Relaxed structures: P-4m2 InGaAs2(100) [zincblende (110)] on P-3m1 CaMg2Bi2(0001)

4 cells of InGaAs2(100) on 5 of CaMg2Bi2(0001), with [010] along [1-100]; the film is strained by −0.2% and −0.7% in the plane and +0.3% along its normal. The learned potential PET-MAD placed the film on the substrate, for up to three pairs of terminations. DFT then relaxed up to 6 Å on each side of the interface, with the rest of the substrate held and the rest of the film rigid, and the same atoms of each slab alone.

The interface (48 As, 30 Bi, 15 Ca, 24 Ga, 24 In and 30 Mg atoms), relaxed in r2SCAN+rVV10:
171
Lattice="0 8.1997 0 -11.8353 -4.0998 0 0 0 60.48" pbc="T T F"
Mg -9.469 -2.73 7.191
Mg -7.102 1.37 7.191
Mg -2.368 1.37 7.191
Mg -4.735 5.47 7.191
Mg -0.001 5.47 7.191
Bi -7.1 -1.364 7.81
Bi -9.467 2.736 7.81
Bi -4.733 2.736 7.81
Bi 0.001 2.736 7.81
Bi -2.366 6.836 7.81
Ca -11.83 -4.098 9.779
Ca -9.463 0.002 9.779
Ca -4.729 0.002 9.779
Ca -7.096 4.101 9.779
Ca -2.362 4.101 9.779
Bi -9.468 -2.733 11.638
Bi -7.101 1.367 11.638
Bi -2.367 1.367 11.638
Bi -4.734 5.467 11.638
Bi 0 5.466 11.638
Mg -7.101 -1.367 12.631
Mg -9.468 2.733 12.631
Mg -4.734 2.733 12.631
Mg 0 2.733 12.631
Mg -2.367 6.833 12.631
Mg -9.468 -2.733 14.601
Mg -7.101 1.367 14.601
Mg -2.367 1.367 14.601
Mg -4.734 5.467 14.601
Mg 0 5.466 14.601
Bi -7.101 -1.367 15.594
Bi -9.468 2.733 15.594
Bi -4.734 2.733 15.594
Bi 0 2.733 15.594
Bi -2.367 6.833 15.594
Ca -9.468 0 17.441
Ca -4.734 0 17.441
Ca 0 0 17.441
Ca -7.101 4.1 17.441
Ca -2.367 4.1 17.441
Bi -9.468 -2.733 19.289
Bi -7.101 1.367 19.289
Bi -2.367 1.367 19.289
Bi -4.734 5.467 19.289
Bi 0 5.466 19.289
Mg -7.101 -1.367 20.282
Mg -9.468 2.733 20.282
Mg -4.734 2.733 20.282
Mg 0 2.733 20.282
Mg -2.367 6.833 20.282
Mg -9.468 -2.733 22.251
Mg -7.101 1.367 22.251
Mg -2.367 1.367 22.251
Mg -4.734 5.467 22.251
Mg 0 5.466 22.251
Bi -7.124 -1.353 23.238
Bi -2.364 6.851 23.228
Bi -11.811 -1.385 23.274
Bi -9.48 2.73 23.275
Bi -4.734 2.714 23.251
Ca -7.12 4.069 25.049
Ca -2.32 4.087 25.03
Ca -4.77 0.017 25.054
Ca -0.032 8.18 25.127
Ca -9.474 0.044 25.175
Bi -4.725 5.438 26.504
Bi -0.195 5.451 26.952
Bi -9.07 -2.611 27.058
Bi -2.235 1.451 27.156
Bi -7.243 1.333 27.33
Mg -2.579 6.832 27.701
Mg -9.81 2.898 27.771
Mg -4.843 2.922 27.83
Mg -11.528 -1.283 28.035
Mg -6.372 -1.306 28.233
As -4.337 -0.875 30.12
In -8.492 1.171 30.142
In -2.642 1.167 30.129
In -8.737 -2.875 30.152
As -10.252 -0.79 30.281
As -10.161 3.19 30.308
As -4.264 3.177 30.318
In -2.783 5.249 30.483
As -6.94 5.295 32.149
As -6.895 1.124 32.221
As -0.994 1.15 32.195
Ga -11.466 -0.876 32.344
Ga -5.496 -0.91 32.318
Ga -5.606 3.223 32.334
As -0.993 5.284 32.327
Ga -11.44 3.217 32.351
In -8.492 -2.925 34.283
In -8.508 1.149 34.303
In -2.583 1.175 34.292
As -10.127 -0.894 34.391
As -4.2 -0.871 34.389
As -10.099 3.219 34.395
As -4.231 3.206 34.373
In -2.638 5.261 34.368
Ga -11.496 -0.882 36.42
Ga -5.579 -0.882 36.42
As -6.949 1.169 36.419
As -1.031 1.169 36.419
Ga -11.496 3.218 36.42
Ga -5.579 3.218 36.42
As -6.949 5.269 36.419
As -1.031 5.269 36.419
In -8.536 -2.951 38.491
As -10.141 -0.9 38.491
As -4.224 -0.9 38.491
In -8.536 1.149 38.491
In -2.619 1.149 38.491
As -10.141 3.2 38.491
As -4.224 3.2 38.491
In -2.619 5.248 38.491
Ga -11.496 -0.882 40.562
Ga -5.579 -0.882 40.562
As -6.949 1.169 40.562
As -1.031 1.169 40.562
Ga -11.496 3.218 40.562
Ga -5.579 3.218 40.562
As -6.949 5.269 40.562
As -1.031 5.269 40.562
In -8.536 -2.951 42.634
As -10.141 -0.9 42.634
As -4.224 -0.9 42.634
In -8.536 1.149 42.634
In -2.619 1.149 42.634
As -10.141 3.2 42.634
As -4.224 3.2 42.634
In -2.619 5.248 42.634
Ga -11.496 -0.882 44.705
Ga -5.579 -0.882 44.705
As -6.949 1.169 44.705
As -1.031 1.169 44.705
Ga -11.496 3.218 44.705
Ga -5.579 3.218 44.705
As -6.949 5.269 44.705
As -1.031 5.269 44.705
In -8.536 -2.951 46.776
As -10.141 -0.9 46.776
As -4.224 -0.9 46.776
In -8.536 1.149 46.776
In -2.619 1.149 46.776
As -10.141 3.2 46.776
As -4.224 3.2 46.776
In -2.619 5.248 46.776
Ga -11.517 -0.896 48.814
Ga -5.599 -0.896 48.814
Ga -11.517 3.204 48.814
Ga -5.599 3.204 48.814
As -6.982 1.154 48.883
As -1.064 1.154 48.883
As -6.982 5.254 48.883
As -1.064 5.254 48.883
As -10.126 -0.899 50.858
As -4.208 -0.899 50.858
As -10.126 3.201 50.858
As -4.208 3.201 50.858
In -8.506 1.151 51.061
In -2.588 1.151 51.061
In -8.506 5.251 51.061
In -2.588 5.251 51.061
Ga -5.974 -0.901 52.525
Ga -5.974 3.199 52.525
Ga -0.056 3.199 52.525
Ga -0.056 7.299 52.525
As -7.074 1.148 53.302
As -1.156 1.148 53.302
As -7.074 5.248 53.302
As -1.156 5.248 53.302

The strained slab of P-4m2 InGaAs2(100) [zincblende (110)] alone (48 As, 24 Ga and 24 In atoms), relaxed in r2SCAN+rVV10:
96
Lattice="0 8.1997 0 -11.8353 -4.0998 0 0 0 38.4" pbc="T T F"
As -10.379 -0.889 7.554
As -4.461 -0.888 7.555
As -10.379 3.212 7.553
As -4.461 3.212 7.555
In -8.964 -2.937 8.195
In -8.964 1.162 8.196
In -3.046 1.162 8.196
In -3.046 5.263 8.196
Ga -11.489 -0.886 9.76
Ga -5.572 -0.886 9.76
As -6.951 1.164 9.814
As -1.034 1.164 9.815
Ga -11.489 3.215 9.76
Ga -5.571 3.215 9.761
As -6.951 5.264 9.815
As -1.032 5.264 9.815
In -8.552 -2.933 11.91
As -10.172 -0.883 11.885
As -4.255 -0.883 11.885
In -8.552 1.167 11.91
In -2.634 1.166 11.911
As -10.172 3.217 11.885
As -4.255 3.217 11.885
In -2.634 5.267 11.91
Ga -11.503 -0.881 13.964
Ga -5.586 -0.881 13.964
As -6.956 1.17 13.964
As -1.038 1.17 13.964
Ga -11.503 3.219 13.964
Ga -5.586 3.219 13.964
As -6.956 5.269 13.964
As -1.038 5.269 13.964
In -8.543 -2.951 16.035
As -10.148 -0.9 16.036
As -4.231 -0.9 16.036
In -8.543 1.149 16.035
In -2.626 1.149 16.035
As -10.148 3.2 16.036
As -4.231 3.2 16.036
In -2.626 5.249 16.035
Ga -11.503 -0.881 18.107
Ga -5.586 -0.881 18.107
As -6.956 1.17 18.107
As -1.038 1.17 18.107
Ga -11.503 3.219 18.107
Ga -5.586 3.219 18.107
As -6.956 5.269 18.107
As -1.038 5.269 18.107
In -8.543 -2.951 20.178
As -10.148 -0.9 20.178
As -4.231 -0.9 20.178
In -8.543 1.149 20.178
In -2.626 1.149 20.178
As -10.148 3.2 20.178
As -4.231 3.2 20.178
In -2.626 5.249 20.178
Ga -11.503 -0.881 22.25
Ga -5.586 -0.881 22.25
As -6.956 1.17 22.249
As -1.038 1.17 22.249
Ga -11.503 3.219 22.25
Ga -5.586 3.219 22.25
As -6.956 5.269 22.249
As -1.038 5.269 22.249
In -8.543 -2.951 24.321
As -10.148 -0.9 24.321
As -4.231 -0.9 24.321
In -8.543 1.149 24.321
In -2.626 1.149 24.321
As -10.148 3.2 24.321
As -4.231 3.2 24.321
In -2.626 5.249 24.321
Ga -11.524 -0.895 26.358
Ga -5.606 -0.895 26.358
As -6.989 1.155 26.427
As -1.071 1.155 26.427
Ga -11.524 3.204 26.358
Ga -5.606 3.204 26.358
As -6.989 5.255 26.427
As -1.071 5.255 26.427
As -10.133 -0.899 28.403
As -4.215 -0.899 28.403
As -10.133 3.201 28.403
As -4.215 3.201 28.403
In -8.513 -2.948 28.606
In -8.513 1.152 28.606
In -2.595 1.152 28.606
In -2.595 5.251 28.606
Ga -5.981 -0.9 30.07
Ga -5.981 3.2 30.07
Ga -0.063 3.2 30.07
Ga -0.063 7.299 30.07
As -7.081 1.148 30.847
As -1.163 1.148 30.847
As -7.081 5.248 30.847
As -1.163 5.248 30.847

The interface (48 As, 30 Bi, 15 Ca, 24 Ga, 24 In and 30 Mg atoms), relaxed in r2SCAN+rVV10:
171
Lattice="0 8.1997 0 -11.8353 -4.0998 0 0 0 60.48" pbc="T T F"
Mg -9.469 -2.73 7.268
Mg -7.102 1.37 7.268
Mg -2.368 1.37 7.268
Mg -4.735 5.47 7.268
Mg -0.001 5.47 7.268
Bi -7.1 -1.364 7.888
Bi -9.467 2.736 7.888
Bi -4.733 2.736 7.888
Bi 0.001 2.736 7.888
Bi -2.366 6.836 7.888
Ca -11.83 -4.098 9.856
Ca -9.463 0.002 9.856
Ca -4.729 0.002 9.856
Ca -7.096 4.101 9.856
Ca -2.362 4.101 9.856
Bi -9.468 -2.733 11.716
Bi -7.101 1.367 11.716
Bi -2.367 1.367 11.716
Bi -4.734 5.467 11.716
Bi 0 5.466 11.716
Mg -7.101 -1.367 12.709
Mg -9.468 2.733 12.709
Mg -4.734 2.733 12.709
Mg 0 2.733 12.709
Mg -2.367 6.833 12.709
Mg -9.468 -2.733 14.678
Mg -7.101 1.367 14.678
Mg -2.367 1.367 14.678
Mg -4.734 5.467 14.678
Mg 0 5.466 14.678
Bi -7.101 -1.367 15.671
Bi -9.468 2.733 15.671
Bi -4.734 2.733 15.671
Bi 0 2.733 15.671
Bi -2.367 6.833 15.671
Ca -9.468 0 17.519
Ca -4.734 0 17.519
Ca 0 0 17.519
Ca -7.101 4.1 17.519
Ca -2.367 4.1 17.519
Bi -9.468 -2.733 19.366
Bi -7.101 1.367 19.366
Bi -2.367 1.367 19.366
Bi -4.734 5.467 19.366
Bi 0 5.466 19.366
Mg -7.101 -1.367 20.36
Mg -9.468 2.733 20.36
Mg -4.734 2.733 20.36
Mg 0 2.733 20.36
Mg -2.367 6.833 20.36
Mg -9.468 -2.733 22.329
Mg -7.101 1.367 22.329
Mg -2.367 1.367 22.329
Mg -4.734 5.467 22.329
Mg 0 5.466 22.329
Bi -7.075 -1.385 23.349
Bi -9.47 2.748 23.304
Bi -0.005 2.71 23.329
Bi -2.386 6.85 23.318
Bi -4.746 2.733 23.353
Ca -9.428 -0.051 25.104
Ca -0.017 0.028 25.137
Ca -2.398 4.076 25.119
Ca -4.703 0.039 25.248
Ca -7.164 4.101 25.187
Bi -11.821 1.349 26.526
Bi -7.265 1.367 26.873
Bi -4.337 5.58 27.168
Bi -9.367 -2.696 27.422
Bi -2.544 1.3 27.603
Mg -5.025 2.845 27.695
Mg -9.642 2.635 27.819
Mg -0.141 2.933 27.803
Mg -6.84 -1.237 27.984
Mg -1.731 6.8 28.255
As -11.433 3.237 30.058
Ga -10.018 -2.863 30.239
As -5.523 -0.7 30.171
As -5.49 3.285 30.18
Ga -4.275 5.4 30.206
As -11.386 -0.817 30.259
Ga -4.014 1.291 30.254
Ga -10.259 1.223 30.775
As -2.718 5.371 32.228
As -8.581 -2.882 32.272
In -6.972 -0.819 32.297
As -2.645 1.196 32.31
In -6.957 3.286 32.308
In -1.144 3.308 32.324
In -1.032 7.349 32.317
As -8.567 1.243 32.465
Ga -9.926 -2.853 34.364
As -11.338 -0.821 34.375
As -5.402 -0.823 34.388
Ga -4.02 1.218 34.379
As -11.305 3.298 34.396
As -5.375 3.284 34.385
Ga -4.01 5.344 34.358
Ga -9.989 1.229 34.464
As -8.585 -2.862 36.461
In -6.98 -0.811 36.461
As -8.585 1.238 36.461
As -2.668 1.238 36.461
In -6.98 3.289 36.461
In -1.063 3.289 36.461
As -2.668 5.338 36.461
In -1.063 7.388 36.461
Ga -9.94 -2.881 38.532
As -11.31 -0.832 38.532
As -5.393 -0.832 38.532
Ga -9.94 1.219 38.532
Ga -4.023 1.219 38.532
As -11.31 3.268 38.532
As -5.393 3.268 38.532
Ga -4.023 5.319 38.532
As -8.585 -2.862 40.603
In -6.98 -0.811 40.603
As -8.585 1.238 40.603
As -2.668 1.238 40.603
In -6.98 3.289 40.603
In -1.063 3.289 40.603
As -2.668 5.338 40.603
In -1.063 7.388 40.603
Ga -9.94 -2.881 42.675
As -11.31 -0.832 42.674
As -5.393 -0.832 42.674
Ga -9.94 1.219 42.675
Ga -4.023 1.219 42.675
As -11.31 3.268 42.674
As -5.393 3.268 42.674
Ga -4.023 5.319 42.675
As -8.585 -2.862 44.746
In -6.98 -0.811 44.746
As -8.585 1.238 44.746
As -2.668 1.238 44.746
In -6.98 3.289 44.746
In -1.063 3.289 44.746
As -2.668 5.338 44.746
In -1.063 7.388 44.746
Ga -9.94 -2.881 46.817
As -11.31 -0.832 46.817
As -5.393 -0.832 46.817
Ga -9.94 1.219 46.817
Ga -4.023 1.219 46.817
As -11.31 3.268 46.817
As -5.393 3.268 46.817
Ga -4.023 5.319 46.817
As -8.61 -2.879 48.898
In -6.99 -0.829 48.87
As -8.61 1.22 48.898
As -2.692 1.22 48.898
In -6.99 3.271 48.87
In -1.073 3.271 48.87
As -2.692 5.32 48.898
In -1.073 7.371 48.87
Ga -9.928 -2.877 51.02
As -11.307 -0.827 50.966
As -5.389 -0.827 50.966
Ga -9.928 1.223 51.02
Ga -4.01 1.223 51.02
As -11.307 3.273 50.966
As -5.389 3.273 50.966
Ga -4.01 5.323 51.02
In -7.403 -0.824 52.584
In -7.403 3.276 52.584
In -1.486 3.276 52.584
In -1.486 7.375 52.584
As -8.818 -2.873 53.227
As -8.818 1.227 53.227
As -2.901 1.227 53.227
As -2.901 5.327 53.227

The strained slab of P-4m2 InGaAs2(100) [zincblende (110)] alone (48 As, 24 Ga and 24 In atoms), relaxed in r2SCAN+rVV10:
96
Lattice="0 8.1997 0 -11.8353 -4.0998 0 0 0 38.4" pbc="T T F"
As -11.455 -0.815 7.553
As -5.538 -0.815 7.553
As -11.456 3.284 7.553
As -5.537 3.285 7.553
Ga -10.364 -2.866 8.344
Ga -10.364 1.235 8.344
Ga -4.447 1.234 8.344
Ga -4.447 5.334 8.344
In -6.969 -0.815 9.792
In -6.969 3.285 9.792
In -1.052 3.285 9.793
In -1.052 7.385 9.792
As -8.582 -2.864 9.999
As -8.583 1.235 9.999
As -2.665 1.236 9.999
As -2.665 5.335 9.999
Ga -9.978 -2.865 12.046
As -11.36 -0.815 11.965
As -5.442 -0.815 11.964
Ga -9.978 1.235 12.046
Ga -4.061 1.235 12.046
As -11.36 3.285 11.964
As -5.442 3.285 11.964
Ga -4.061 5.335 12.046
As -8.604 -2.861 14.079
In -6.999 -0.81 14.079
As -8.604 1.239 14.079
As -2.687 1.239 14.079
In -6.999 3.29 14.079
In -1.082 3.29 14.079
As -2.687 5.339 14.079
In -1.082 7.39 14.079
Ga -9.959 -2.879 16.151
As -11.329 -0.83 16.15
As -5.412 -0.83 16.15
Ga -9.959 1.221 16.151
Ga -4.042 1.221 16.151
As -11.329 3.27 16.15
As -5.412 3.27 16.15
Ga -4.042 5.321 16.151
As -8.604 -2.861 18.222
In -6.999 -0.81 18.222
As -8.604 1.239 18.222
As -2.687 1.239 18.222
In -6.999 3.29 18.222
In -1.082 3.29 18.222
As -2.687 5.339 18.222
In -1.082 7.39 18.222
Ga -9.959 -2.879 20.293
As -11.329 -0.83 20.293
As -5.412 -0.83 20.293
Ga -9.959 1.221 20.293
Ga -4.042 1.221 20.293
As -11.329 3.27 20.293
As -5.412 3.27 20.293
Ga -4.042 5.321 20.293
As -8.604 -2.861 22.365
In -6.999 -0.81 22.364
As -8.604 1.239 22.365
As -2.687 1.239 22.365
In -6.999 3.29 22.364
In -1.082 3.29 22.364
As -2.687 5.339 22.365
In -1.082 7.39 22.364
Ga -9.959 -2.879 24.436
As -11.329 -0.83 24.436
As -5.412 -0.83 24.436
Ga -9.959 1.221 24.436
Ga -4.042 1.221 24.436
As -11.329 3.27 24.436
As -5.412 3.27 24.436
Ga -4.042 5.321 24.436
As -8.629 -2.878 26.516
In -7.009 -0.827 26.489
As -8.629 1.222 26.516
As -2.711 1.222 26.516
In -7.009 3.272 26.489
In -1.091 3.272 26.489
As -2.711 5.322 26.516
In -1.091 7.372 26.489
Ga -9.947 -2.875 28.639
As -11.326 -0.825 28.585
As -5.408 -0.825 28.585
Ga -9.947 1.225 28.639
Ga -4.029 1.225 28.639
As -11.326 3.275 28.585
As -5.408 3.275 28.585
Ga -4.029 5.324 28.639
In -7.422 -0.823 30.203
In -7.422 3.277 30.203
In -1.505 3.277 30.203
In -1.505 7.377 30.203
As -8.837 -2.872 30.846
As -8.837 1.228 30.846
As -2.92 1.228 30.846
As -2.92 5.328 30.846
